Relaxed structures from a DFT study of RuCl(CO)2 adsorbed on Ru/Si-terminated CsCl-type RuSi(110)

They can include metastable forms and reference structures, such as a clean host or a free molecule. Learned potentials proposed many of the starting structures, and made any amorphous part.

A slab (C2ClO2Ru33Si32), relaxed in rev-vdW-DF2 with the first 32 atoms held:
70
Lattice="10.1525 0 0 -3.3842 9.5719 0 0 0 22.5" pbc="T T F"
Ru 0.846 1.196 6
Si 3.384 1.196 6
Ru 5.922 1.196 6
Si 8.46 1.196 6
Si 0 3.59 6
Ru 2.538 3.59 6
Si 5.076 3.59 6
Ru 7.614 3.59 6
Ru -0.846 5.982 6
Si 1.692 5.982 6
Ru 4.23 5.982 6
Si 6.768 5.982 6
Si -1.692 8.375 6
Ru 0.846 8.375 6
Si 3.384 8.375 6
Ru 5.922 8.375 6
Si 0 0 8.072
Ru 2.538 0 8.072
Si 5.076 0 8.072
Ru 7.614 0 8.072
Ru -0.846 2.393 8.072
Si 1.692 2.393 8.072
Ru 4.23 2.393 8.072
Si 6.768 2.393 8.072
Si -1.692 4.786 8.072
Ru 0.846 4.786 8.072
Si 3.384 4.786 8.072
Ru 5.922 4.786 8.072
Ru -2.538 7.179 8.072
Si 0 7.179 8.072
Ru 2.538 7.179 8.072
Si 5.076 7.179 8.072
Ru 0.812 1.224 10.108
Ru 5.925 1.199 10.088
Ru 2.535 3.593 10.082
Ru -0.847 5.972 10.094
Ru 4.269 5.957 10.106
Ru 0.844 8.38 10.075
Ru 5.929 8.376 10.089
Si 3.378 1.19 10.173
Si 8.46 1.191 10.209
Si 0.006 3.601 10.214
Si 5.062 3.577 10.186
Ru 7.617 3.582 10.155
Si 1.695 5.988 10.169
Si 6.778 5.997 10.203
Si -1.684 8.378 10.174
Si 3.379 8.369 10.166
Ru 2.532 0.008 12.113
Ru 4.197 2.379 12.109
Ru 0.89 4.82 12.127
Ru -2.505 7.206 12.123
Ru 2.529 7.182 12.106
Ru 4.21 9.524 12.116
Si 6.682 2.269 12.209
Ru -0.83 2.389 12.229
Si 1.687 2.401 12.239
Ru 5.879 4.843 12.241
Si -1.633 4.855 12.22
Si 6.767 9.563 12.225
Si 3.394 4.806 12.261
Si 0.024 7.221 12.325
Si 5.064 7.176 12.254
Si 1.649 9.523 12.324
Ru 7.339 3.366 14.115
C 6.1 4.918 14.332
Cl -0.783 2.304 14.704
O 5.725 5.615 15.205
C 6.285 2.458 15.369
O 5.619 1.851 16.093

A slab (C2ClO2Ru33Si32), relaxed in rev-vdW-DF2 with the first 32 atoms held:
70
Lattice="10.1525 0 0 -3.3842 9.5719 0 0 0 22.5" pbc="T T F"
Ru 0.846 1.196 6
Si 3.384 1.196 6
Ru 5.922 1.196 6
Si 8.46 1.196 6
Si 0 3.59 6
Ru 2.538 3.59 6
Si 5.076 3.59 6
Ru 7.614 3.59 6
Ru -0.846 5.982 6
Si 1.692 5.982 6
Ru 4.23 5.982 6
Si 6.768 5.982 6
Si -1.692 8.375 6
Ru 0.846 8.375 6
Si 3.384 8.375 6
Ru 5.922 8.375 6
Si 0 0 8.072
Ru 2.538 0 8.072
Si 5.076 0 8.072
Ru 7.614 0 8.072
Ru -0.846 2.393 8.072
Si 1.692 2.393 8.072
Ru 4.23 2.393 8.072
Si 6.768 2.393 8.072
Si -1.692 4.786 8.072
Ru 0.846 4.786 8.072
Si 3.384 4.786 8.072
Ru 5.922 4.786 8.072
Ru -2.538 7.179 8.072
Si 0 7.179 8.072
Ru 2.538 7.179 8.072
Si 5.076 7.179 8.072
Ru 0.851 1.195 10.083
Ru 5.928 1.196 10.075
Ru 2.502 3.617 10.105
Ru 7.617 3.592 10.088
Ru 4.23 5.99 10.089
Ru 0.836 8.371 10.094
Ru 5.96 8.353 10.109
Si 3.389 1.202 10.168
Si 8.457 1.19 10.173
Si -0.006 3.573 10.185
Si 5.072 3.583 10.166
Ru -0.853 5.982 10.155
Si 1.703 5.997 10.203
Si 6.765 5.981 10.209
Si -1.683 8.385 10.214
Si 3.385 8.386 10.173
Ru 2.556 0.053 12.127
Ru 4.238 2.386 12.106
Ru 9.307 2.359 12.11
Ru 5.886 4.751 12.116
Ru 2.554 7.221 12.122
Ru 4.242 9.571 12.113
Si 8.375 4.663 12.212
Ru 0.919 4.768 12.239
Si 5.069 7.175 12.225
Ru 7.606 7.192 12.231
Si 0.046 7.26 12.218
Si -3.373 9.57 12.239
Si 5.11 0.038 12.325
Si 6.739 2.338 12.324
Si 1.709 2.411 12.262
Si 3.389 4.774 12.251
Ru -0.957 5.651 14.117
C 0.932 5.033 14.325
Cl 7.507 7.2 14.705
O 1.724 4.945 15.193
C -1.426 4.346 15.379
O 8.407 3.507 16.106

A slab (C2ClO2Ru33Si32), relaxed in rev-vdW-DF2 with the first 32 atoms held:
70
Lattice="10.1525 0 0 -3.3842 9.5719 0 0 0 22.5" pbc="T T F"
Ru 0.846 1.196 6
Si 3.384 1.196 6
Ru 5.922 1.196 6
Si 8.46 1.196 6
Si 0 3.59 6
Ru 2.538 3.59 6
Si 5.076 3.59 6
Ru 7.614 3.59 6
Ru -0.846 5.982 6
Si 1.692 5.982 6
Ru 4.23 5.982 6
Si 6.768 5.982 6
Si -1.692 8.375 6
Ru 0.846 8.375 6
Si 3.384 8.375 6
Ru 5.922 8.375 6
Si 0 0 8.072
Ru 2.538 0 8.072
Si 5.076 0 8.072
Ru 7.614 0 8.072
Ru -0.846 2.393 8.072
Si 1.692 2.393 8.072
Ru 4.23 2.393 8.072
Si 6.768 2.393 8.072
Si -1.692 4.786 8.072
Ru 0.846 4.786 8.072
Si 3.384 4.786 8.072
Ru 5.922 4.786 8.072
Ru -2.538 7.179 8.072
Si 0 7.179 8.072
Ru 2.538 7.179 8.072
Si 5.076 7.179 8.072
Ru 0.839 1.188 10.079
Ru 5.969 1.173 10.125
Ru 2.54 3.589 10.079
Ru 7.621 3.592 10.086
Ru -0.869 6.01 10.112
Ru 4.189 5.998 10.116
Ru 0.866 8.361 10.126
Si 3.382 1.198 10.174
Si 8.471 1.225 10.2
Si 0.003 3.596 10.165
Si 5.077 3.572 10.163
Si 1.678 5.973 10.2
Si 6.798 5.962 10.198
Si -1.683 8.377 10.206
Si 3.371 8.373 10.176
Ru 5.903 8.375 10.152
Ru 2.517 0.043 12.129
Ru -0.827 2.43 12.126
Ru 4.233 2.394 12.117
Ru 5.9 4.727 12.109
Ru 0.848 4.764 12.116
Si 5.128 7.064 12.061
Si 0.01 0.078 12.174
Ru -2.495 7.16 12.213
Si 5.027 0.05 12.265
Ru 7.577 0.027 12.27
Si 1.715 2.417 12.305
Si 6.775 2.388 12.301
Si 3.36 4.764 12.269
Si 8.448 4.781 12.28
Si -0.008 7.173 12.26
Ru 2.47 7.245 12.26
Ru 4.52 7.564 14.169
C 4.167 9.522 14.323
C 2.597 7.205 14.372
Cl 6.896 7.574 14.659
O 7.414 0.605 15.297
O 1.881 7.006 15.29

A slab (C2ClO2Ru33Si32), relaxed in rev-vdW-DF2 with the first 32 atoms held:
70
Lattice="10.1525 0 0 -3.3842 9.5719 0 0 0 22.5" pbc="T T F"
Ru 0.846 1.196 6
Si 3.384 1.196 6
Ru 5.922 1.196 6
Si 8.46 1.196 6
Si 0 3.59 6
Ru 2.538 3.59 6
Si 5.076 3.59 6
Ru 7.614 3.59 6
Ru -0.846 5.982 6
Si 1.692 5.982 6
Ru 4.23 5.982 6
Si 6.768 5.982 6
Si -1.692 8.375 6
Ru 0.846 8.375 6
Si 3.384 8.375 6
Ru 5.922 8.375 6
Si 0 0 8.072
Ru 2.538 0 8.072
Si 5.076 0 8.072
Ru 7.614 0 8.072
Ru -0.846 2.393 8.072
Si 1.692 2.393 8.072
Ru 4.23 2.393 8.072
Si 6.768 2.393 8.072
Si -1.692 4.786 8.072
Ru 0.846 4.786 8.072
Si 3.384 4.786 8.072
Ru 5.922 4.786 8.072
Ru -2.538 7.179 8.072
Si 0 7.179 8.072
Ru 2.538 7.179 8.072
Si 5.076 7.179 8.072
Ru 0.856 1.197 10.081
Ru 5.892 1.215 10.119
Ru 2.556 3.574 10.097
Ru 7.597 3.6 10.091
Ru -0.85 5.99 10.079
Ru 0.849 8.383 10.091
Ru 5.907 8.379 10.083
Si 3.384 1.196 10.21
Si 8.462 1.192 10.182
Si -0.009 3.575 10.16
Si 5.079 3.569 10.21
Si 1.677 6.009 10.186
Ru 4.273 5.957 10.153
Si 6.784 6.011 10.181
Si -1.691 8.389 10.166
Si 3.387 8.384 10.194
Ru 7.615 0.011 12.13
Ru -0.822 2.374 12.12
Ru 0.803 4.757 12.092
Si 3.259 4.763 12.119
Ru -2.541 7.229 12.106
Ru 2.513 7.213 12.136
Ru -0.849 9.568 12.127
Ru 4.249 2.426 12.226
Si -1.633 4.778 12.244
Si -0.001 0.008 12.272
Si 5.073 0.003 12.257
Si 1.666 2.354 12.263
Si 6.806 2.368 12.27
Ru 6.12 4.738 12.254
Si -0.002 7.166 12.253
Si 5.06 7.199 12.389
Ru 4.129 5.638 14.011
C 6.193 5.002 14.2
Cl 3.909 3.119 14.636
C 2.688 6.434 14.947
O 6.7 5.074 15.255
O 1.874 6.914 15.617

A slab (C2ClO2Ru33Si32), relaxed in rev-vdW-DF2 with the first 32 atoms held:
70
Lattice="10.1525 0 0 -3.3842 9.5719 0 0 0 22.5" pbc="T T F"
Ru 0.846 1.196 6
Si 3.384 1.196 6
Ru 5.922 1.196 6
Si 8.46 1.196 6
Si 0 3.59 6
Ru 2.538 3.59 6
Si 5.076 3.59 6
Ru 7.614 3.59 6
Ru -0.846 5.982 6
Si 1.692 5.982 6
Ru 4.23 5.982 6
Si 6.768 5.982 6
Si -1.692 8.375 6
Ru 0.846 8.375 6
Si 3.384 8.375 6
Ru 5.922 8.375 6
Si 0 0 8.072
Ru 2.538 0 8.072
Si 5.076 0 8.072
Ru 7.614 0 8.072
Ru -0.846 2.393 8.072
Si 1.692 2.393 8.072
Ru 4.23 2.393 8.072
Si 6.768 2.393 8.072
Si -1.692 4.786 8.072
Ru 0.846 4.786 8.072
Si 3.384 4.786 8.072
Ru 5.922 4.786 8.072
Ru -2.538 7.179 8.072
Si 0 7.179 8.072
Ru 2.538 7.179 8.072
Si 5.076 7.179 8.072
Ru 5.919 1.2 10.083
Ru 2.537 3.579 10.094
Ru 7.652 3.565 10.105
Ru -0.839 5.984 10.089
Ru 4.228 5.987 10.075
Ru 0.812 8.403 10.108
Ru 5.924 8.378 10.088
Ru 0.848 1.19 10.155
Si 3.391 1.208 10.214
Si 8.446 1.185 10.185
Si 0.01 3.604 10.203
Si 5.08 3.596 10.169
Si 1.701 5.986 10.173
Si 6.763 5.976 10.166
Si -1.693 8.371 10.209
Si 3.378 8.369 10.173
Ru 4.275 2.427 12.127
Ru 0.88 4.814 12.123
Ru 5.913 4.79 12.106
Ru 7.594 7.132 12.116
Ru 2.533 7.189 12.113
Ru 4.198 9.56 12.11
Si 5.071 0.009 12.239
Si 1.752 2.463 12.219
Ru 9.264 2.454 12.24
Si -0.001 7.17 12.225
Si 6.682 9.45 12.21
Ru -0.83 9.568 12.23
Si 6.78 2.414 12.262
Si 3.408 4.829 12.325
Si 8.448 4.786 12.252
Si 5.034 7.132 12.324
Ru 0.572 0.978 14.115
C -0.648 2.546 14.326
Cl -0.788 9.479 14.705
O -1.002 3.257 15.197
C 9.652 0.092 15.37
O 5.585 9.074 16.092
